Relaxed surfaces of Ca4Al6O12Te (I-43m)

Miller indices refer to the conventional cell with roughly a = 9.2 Å. A slab's termination, or an adsorbate's site, needn't be the most stable one. Unless it was free, the lattice is the bulk crystal's, which may come from another functional.

A (110) slab (12 Al, 8 Ca, 24 O and 2 Te atoms), relaxed in r2SCAN with the first 19 atoms held:
46
Lattice="7.9335 0 0 -2.6445 7.4798 0 0 0 26.3559" pbc="T T F"
Al 3.967 0 10.749
Al -1.322 3.74 10.749
O 3.366 1.543 11.316
O 0.332 3.688 11.316
Ca 4.248 6.008 11.439
O 2.977 4.21 12.04
O 5.621 3.322 12.13
O 1.258 6.407 12.13
Al 3.967 2.805 12.368
Al 1.322 4.675 12.368
Te 0 0 13.988
Ca 3.122 0 13.988
O 3.903 2.145 13.988
Ca -1.041 2.943 13.988
O 0.721 4.394 13.988
Al 3.967 2.805 15.607
Al 1.322 4.675 15.607
O 5.621 3.322 15.845
O 1.258 6.407 15.845
Ca 5.935 3.501 7.514
Ca 1.323 6.763 7.514
O 5.51 0.954 7.567
O -0.937 5.513 7.567
Te 2.89 4.087 7.95
Al 6.475 0.877 9
Al -1.332 6.397 9
O 0.216 0.305 9.133
O 6.704 2.6 9.435
O 0.217 7.188 9.435
Ca 1.475 2.086 9.915
O 6.027 5.312 10.289
O 3 7.453 10.289
O 2.9 4.101 16.117
Ca 4.204 5.945 16.282
O 3.475 1.55 16.752
O 0.303 3.792 16.752
Al 6.55 3.815 17.251
Al 1.414 7.447 17.251
O 5.923 5.409 17.706
O 3.125 7.387 17.706
Ca 1.796 2.54 17.819
Al 6.756 1.094 18.403
Al -1.221 6.734 18.403
O 0.498 0.704 18.54
O 6.421 2.717 18.588
O 0.422 6.959 18.588

A (100) slab (18 Al, 12 Ca, 36 O and 3 Te atoms), relaxed in r2SCAN with the first 25 atoms held:
69
Lattice="9.1608 0 0 0 9.1608 0 0 0 28.7612" pbc="T T F"
Al 4.58 0 12.09
Al 0 4.58 12.09
Ca 7.358 1.802 12.578
Ca 1.802 7.358 12.578
O 5.156 1.378 13.003
O 7.783 4.005 13.003
O 1.378 5.156 13.003
O 4.005 7.783 13.003
O 3.203 3.203 13.805
O 5.958 5.958 13.805
Te 0 0 14.381
Al 4.58 2.29 14.381
Al 2.29 4.58 14.381
Al 6.871 4.58 14.381
Al 4.58 6.871 14.381
O 5.958 3.203 14.956
O 3.203 5.958 14.956
O 4.005 1.378 15.758
O 1.378 4.005 15.758
O 7.783 5.156 15.758
O 5.156 7.783 15.758
Ca 1.802 1.802 16.183
Ca 7.358 7.358 16.183
Al 4.58 0 16.671
Al 0 4.58 16.671
Ca 6.357 2.872 8.078
Ca 2.804 6.289 8.078
O 8.297 3.059 8.443
O 0.864 6.102 8.443
O 5.885 0.731 8.63
O 3.276 8.43 8.63
O 1.461 1.536 9.362
O 7.7 7.625 9.362
Al 4.58 0 9.467
Al 2.05 0.005 9.716
Al 9.134 2.35 9.735
Al 0.027 6.811 9.735
Al 7.111 9.156 9.716
Te 4.58 4.58 9.882
O 7.96 1.224 10.538
O 1.201 7.937 10.538
O 3.46 0.583 10.839
O 5.701 8.578 10.839
O 0.521 3.216 11.181
O 8.64 5.945 11.181
Ca 2.647 2.79 11.475
Ca 6.514 6.371 11.475
Ca 6.514 2.79 17.286
Ca 2.647 6.371 17.286
O 8.64 3.216 17.58
O 0.521 5.945 17.58
O 5.701 0.583 17.922
O 3.46 8.578 17.922
O 1.201 1.224 18.223
O 7.96 7.937 18.223
Te 4.58 4.58 18.879
Al 7.111 0.005 19.045
Al 0.027 2.35 19.027
Al 9.134 6.811 19.027
Al 2.05 9.156 19.045
Al 4.58 0 19.294
O 7.7 1.536 19.399
O 1.461 7.625 19.399
O 3.276 0.731 20.131
O 5.885 8.43 20.131
O 0.864 3.059 20.318
O 8.297 6.102 20.318
Ca 2.804 2.872 20.683
Ca 6.357 6.289 20.683

A (211) slab (18 Al, 12 Ca, 36 O and 3 Te atoms), relaxed in r2SCAN with the first 25 atoms held:
69
Lattice="7.9335 0 0 0 12.9553 0 0 0 26.2396" pbc="T T F"
O 3.366 3.806 11.25
O 3.366 9.15 11.25
O 3.903 6.478 11.852
Ca 1.604 2.549 11.975
Ca 1.604 10.406 11.975
O 6.547 1.858 12.375
O 6.547 11.098 12.375
Al 3.967 4.858 12.512
Al 3.967 8.097 12.512
Ca 6.893 6.478 12.651
O 5.621 4.62 13.029
O 5.621 8.335 13.029
Te 2.644 0 13.447
Ca 5.766 0 13.447
Al 6.611 3.239 13.447
O 0.332 3.806 13.395
O 0.332 9.15 13.395
Al 6.611 9.716 13.447
O 2.977 4.53 13.917
O 2.977 8.426 13.917
O 0.721 6.478 14.102
Al 1.322 4.858 14.382
Al 1.322 8.097 14.382
O 6.01 2.672 14.99
O 6.01 10.283 14.99
O 0.214 2.88 7.634
O 1.521 0.19 8.132
Ca 6.645 4.121 8.397
Ca 6.207 8.471 8.419
Al 1.172 1.888 8.61
O 4.095 8.367 8.643
O 4.464 4.858 8.783
Ca 4.151 0.457 9.052
O 2.863 2.253 9.056
Al 1.504 11.822 9.132
O 3.084 11.226 9.396
O 5.494 2.46 9.647
Ca 3.297 6.509 9.612
Al 3.997 3.442 9.655
Al 3.983 9.732 9.723
O 5.692 10.19 9.689
Te 0.152 6.595 9.755
O 0.381 1.769 10.237
O 0.359 11.112 10.156
O 5.957 12.911 10.366
Al 6.631 1.567 10.643
Al 6.597 11.323 10.636
O 6.794 0.037 15.545
Ca 4.469 8.728 15.631
Ca 4.131 4 15.767
O 1.413 4.592 16.071
O 1.202 8.286 16.144
Al 6.685 11.367 16.221
Ca 1.352 0.272 16.283
Al 6.603 1.676 16.288
O 0.442 11.127 16.687
O 0.265 2.034 16.833
Al 1.482 9.818 16.751
Te 5.363 6.397 17.149
O 3.115 10.094 17.128
O 2.84 2.586 17.21
Al 1.239 3.403 17.373
Ca 0.492 6.139 17.478
O 5.504 1.64 17.61
O 5.679 11.213 17.611
Al 4.041 11.399 17.702
Al 3.887 1.445 17.832
O 3.155 12.838 17.922
O 0.834 4.436 18.642

A (321) slab (30 Al, 20 Ca, 60 O and 5 Te atoms), relaxed in r2SCAN with the first 43 atoms held:
115
Lattice="7.9335 0 0 -2.6445 19.7896 0 0 0 27.6901" pbc="T T F"
O 0.332 8.6 11.705
Ca -1.041 19.744 11.872
O 5.621 13.235 12.065
O 3.903 18.989 12.133
Al 6.611 8.835 12.223
Al 3.967 13.782 12.223
O 6.01 10.478 12.254
O 3.366 6.573 12.407
O 0.332 12.426 12.441
O 3.903 3.835 12.493
Al 3.967 2.12 12.835
Al -1.322 12.015 12.835
Te 0 16.962 12.835
Ca 3.122 16.962 12.835
O 5.621 1.789 13.298
Ca 6.893 3.684 13.277
Al 6.611 0.353 13.447
Al 3.967 5.301 13.447
Ca 1.604 7.67 13.357
O 0.332 0.92 13.503
O 3.366 14.047 13.845
O 6.547 8.273 13.879
O 5.621 5.437 14
O 2.977 1.532 14.153
Ca 1.604 12.676 14.32
O 0.332 6.168 14.513
O -1.386 11.922 14.581
Al 1.322 1.767 14.671
O 0.721 3.41 14.702
Al 6.611 6.714 14.671
O 2.977 5.358 14.889
O 3.903 16.557 14.941
O 3.366 19.295 14.855
Al 1.322 4.947 15.283
Te 2.644 9.895 15.283
Ca 5.766 9.895 15.283
Al 3.967 14.842 15.283
O 5.621 14.511 15.746
Ca -1.041 16.406 15.725
Ca 4.248 0.602 15.805
Al -1.322 13.075 15.896
Al 3.967 18.023 15.896
O 0.332 13.642 15.951
O -1.053 18.102 7.639
O 0.217 1.028 7.787
Al -1.045 16.688 8.502
Ca 1.655 18.303 8.469
Al -1.428 19.653 8.478
Ca 6.684 2.247 8.673
O 3.175 14.802 8.728
O 0.573 16.101 8.656
O 2.904 0.126 9.006
O 0.18 8.302 8.968
Al 1.543 14.741 9.036
O 4.502 2.701 9.169
O 5.808 15.729 9.38
Ca 6.667 6.857 9.523
O 5.548 0.234 9.566
O 4.466 6.099 9.73
Al 4.047 1.182 9.805
Al 4.093 15.84 9.766
O 3.379 17.428 9.766
O 0.763 13.612 10.027
O -2.191 19.123 10.044
Ca 3.42 4.273 10.184
Al 1.152 9.019 10.158
O 1.561 10.751 10.206
Al 4.037 18.963 10.366
Te 0.24 4.256 10.599
O 2.823 8.528 10.575
Al 3.972 7.263 10.883
Ca 3.94 10.39 10.914
Al 1.367 12.238 10.999
O 5.46 8.17 11.131
Ca -0.986 14.655 11.066
O 3.425 1.225 11.45
O 3.958 15.345 11.457
O 2.982 12.469 11.666
O 1.22 1.158 16.287
O 6.051 6.967 16.347
O -2.305 18.09 16.438
Ca 4.515 5.252 16.518
O 2.969 14.317 16.657
O 1.135 4.712 17.061
Al 1.296 14.616 17.081
O 0.239 18.967 17.11
Al -1.456 19.439 17.196
O 0.664 16.22 17.285
O 2.924 18.175 17.251
O -1.079 9.503 17.382
O 6.066 12.259 17.367
Ca 0.169 2.313 17.796
Al 6.656 7.764 17.766
Al 1.327 17.824 17.812
Al 1.443 6.086 17.943
Ca 1.286 9.375 17.884
Te 5.088 2.728 17.991
O 0.378 7.359 18.223
Ca 4.538 13.782 18.207
O 3.07 6.477 18.254
Al -1.261 10.971 18.374
O 0.244 0.189 18.574
O 1.14 14.067 18.791
O 0.409 11.179 18.913
Al 3.97 7.677 19.031
O 5.612 7.537 19.112
Al 1.47 12.463 19.093
Ca 3.929 18.536 19.216
O 3.103 12.056 19.333
O 3.134 9.143 19.399
O 1.611 17.69 19.517
Al 3.984 10.626 19.591
O 5.625 10.761 19.72
Ca 0.393 16.009 19.851
Te 5.312 15.829 20.224

A (310) slab (24 Al, 16 Ca, 48 O and 4 Te atoms), relaxed in r2SCAN with the first 33 atoms held:
92
Lattice="9.1608 0 0 -4.5804 14.4845 0 0 0 26.5671" pbc="T T F"
O 4.005 6.948 11.278
Ca 1.802 6.411 11.547
O 0.576 2.026 11.561
O 7.783 0.041 11.745
Al -2.29 13.036 11.855
Al 2.29 13.036 11.855
O 3.203 11.547 11.966
O 5.156 9.562 12.149
Ca 6.383 5.177 12.164
O -0.576 4.639 12.433
Al 0 0.724 12.58
Al 4.58 7.966 12.58
Ca -1.802 9.831 12.687
O -3.203 14.161 12.837
O -1.378 12.054 12.98
Te 4.58 2.897 13.304
O 5.958 7.132 13.263
O 1.378 13.147 13.344
O 3.203 8.224 13.627
O 1.378 6.117 13.77
Ca 2.778 10.448 13.921
Al 0 5.07 14.028
Al 0 12.312 14.028
O 8.585 1.154 14.175
Ca 6.383 0.617 14.444
O 0.576 10.716 14.458
O -1.378 8.731 14.642
Al -2.29 7.242 14.752
Al 2.29 7.242 14.752
O -1.378 5.753 14.863
O 0.576 3.768 15.046
Ca -2.778 13.868 15.061
O -0.576 13.33 15.329
O 6.03 3.269 7.968
O -2.649 9.949 7.963
Te -4.255 14.383 8.012
O -1.256 5.658 8.31
Ca -1.584 7.717 8.274
Al 4.681 2.416 8.405
O -0.181 12.381 8.485
Ca -2.346 12.024 8.648
O 3.063 2.947 8.659
Al 5.109 9.37 8.667
O 5.302 7.7 8.813
O 3.073 5.935 8.896
Al 6.925 4.424 8.958
O 4.939 0.876 9.079
Al 2.361 4.448 9.085
Ca 1.653 11.264 9.126
O 3.965 10.332 9.511
Al 0.018 13.699 9.583
Ca 7.298 1.069 9.726
Al 4.541 6.416 9.687
Ca 2.113 1.29 10.049
O 5.694 5.166 10.047
O 7.709 3.307 10.131
O 1.481 13.129 10.348
O 1.314 4.408 10.413
Te 0.227 8.884 10.625
O -1.375 13.899 10.641
O -3.157 11.823 10.922
Al -0.064 3.583 11.119
Al 4.564 10.872 11.107
Ca 2.743 4.161 15.423
Al -0.035 2.184 15.455
Al -0.013 9.418 15.466
O 1.397 8.418 15.742
O 3.212 6.358 15.972
O 1.36 1.371 16.123
O 6.077 7.12 16.271
Te 4.548 11.393 16.324
Ca 6.922 4.425 16.381
O 5.852 0.477 16.625
O 7.813 2.415 16.573
Al -0.04 13.864 16.914
Al 4.599 6.589 17.038
O -0.635 9.897 17.111
Ca 6.283 9.08 17.317
Al 2.378 1.439 17.455
O 4.975 4.942 17.52
Ca 2.663 8.876 17.623
O 3.151 0.008 17.749
Al 6.946 1.346 17.734
O 2.981 3.005 17.788
O 0.558 12.576 17.913
Al 0.389 10.912 18.045
Al 4.594 3.424 18.169
O 4.495 7.909 18.152
O 7.856 0.231 18.642
O 5.937 2.546 18.565
Ca 2.781 12.702 18.573
O 1.739 10.365 18.876

A (111) slab (24 Al, 16 Ca, 48 O and 4 Te atoms), relaxed in r2SCAN with the first 34 atoms held:
92
Lattice="12.9553 0 0 6.4777 11.2196 0 0 0 25.3164" pbc="T T F"
Te 12.955 7.48 11.195
O 11.098 3.322 11.528
O 14.813 3.322 11.528
O 8.426 7.95 11.528
O 17.485 7.95 11.528
O 10.283 11.167 11.528
O 15.627 11.167 11.528
Ca 6.478 3.74 11.673
O 6.478 0.655 11.916
O 3.806 5.283 11.916
O 9.15 5.283 11.916
Al 4.858 0.935 12.517
Al 8.097 0.935 12.517
O 4.62 2.667 12.453
O 8.335 2.667 12.453
Al 3.239 3.74 12.517
Al 9.716 3.74 12.517
O 6.478 5.885 12.453
Al 4.858 6.545 12.517
Al 8.097 6.545 12.517
Ca 12.955 2.943 12.799
Ca 9.027 9.748 12.799
Ca 16.884 9.748 12.799
Te 0 0 13.84
O 4.53 0.47 14.172
O 8.426 0.47 14.172
O 2.672 3.688 14.172
O 10.283 3.688 14.172
O 4.62 7.062 14.172
O 8.335 7.062 14.172
Ca 12.955 7.48 14.317
O 12.955 4.394 14.561
O 10.283 9.022 14.561
O 15.627 9.022 14.561
Ca 3.939 2.274 8.119
Ca 9.017 2.274 8.119
Ca 6.478 6.671 8.119
Te 6.478 3.74 8.611
O 4.696 0.24 8.835
O 8.26 0.24 8.835
O 2.556 3.947 8.835
O 10.399 3.947 8.835
O 4.338 7.033 8.835
O 8.618 7.033 8.835
O 2.305 1.331 9.361
O 10.651 1.331 9.361
O 6.478 8.558 9.361
Ca 0 0 9.461
O 12.955 2.4 9.763
Al 11.304 2.872 9.837
Al 14.607 2.872 9.837
Al 8.139 8.353 9.837
Al 17.772 8.353 9.837
O 8.556 10.019 9.763
O 17.354 10.019 9.763
Al 9.791 11.214 9.837
Al 16.12 11.214 9.837
Ca 10.175 5.875 9.868
Ca 15.736 5.875 9.868
Ca 12.955 10.69 9.868
O 11.11 6.414 14.926
O 14.801 6.414 14.926
O 12.955 9.611 14.926
Al 11.333 4.732 15.11
Al 14.578 4.732 15.11
Al 9.764 7.448 15.11
Al 16.146 7.448 15.11
Al 11.387 10.259 15.11
Al 14.524 10.259 15.11
Ca 4.182 2.415 15.222
Ca 8.773 2.415 15.222
Ca 6.478 6.39 15.222
Te 6.478 3.74 16.675
O 11.086 4.283 16.79
O 14.825 4.283 16.79
O 9.252 7.459 16.79
O 16.659 7.459 16.79
O 11.121 10.698 16.79
O 14.789 10.698 16.79
Ca 0 0 16.914
O 2.614 1.509 17.132
O 10.341 1.509 17.132
O 6.478 8.201 17.132
Al 11.428 2.79 17.36
Al 14.482 2.79 17.36
Al 8.131 8.502 17.36
Al 17.78 8.502 17.36
Al 9.658 11.147 17.36
Al 16.253 11.147 17.36
O 12.955 2.138 17.825
O 8.329 10.151 17.825
O 17.581 10.151 17.825
